Relaxed crystal structures

Ga2Si3O8 (P-1), relaxed in r2SCAN:
{"group": "P-1", "cell": {"a": 7.648, "b": 8.108, "c": 7.316, "alpha": 105.85, "beta": 103.96, "gamma": 112.45}, "sites": [["Ga", "2i", 0.3424, 0.2413, 0.1324], ["Ga", "2i", 0.8177, 0.1992, 0.2029], ["Si", "2i", 0.1894, 0.8116, 0.2436], ["Si", "2i", 0.6116, 0.8428, 0.3244], ["Si", "2i", 0.8255, 0.5875, 0.3383], ["O", "2i", 0.8359, 0.1343, 0.9526], ["O", "2i", 0.6597, 0.6618, 0.2702], ["O", "2i", 0.6545, 0.9462, 0.1671], ["O", "2i", 0.9807, 0.6337, 0.2183], ["O", "2i", 0.6884, 0.3492, 0.2424], ["O", "2i", 0.3722, 0.7546, 0.2921], ["O", "2i", 0.0586, 0.3154, 0.4176], ["O", "2i", 0.2451, 0.0043, 0.4394]]}
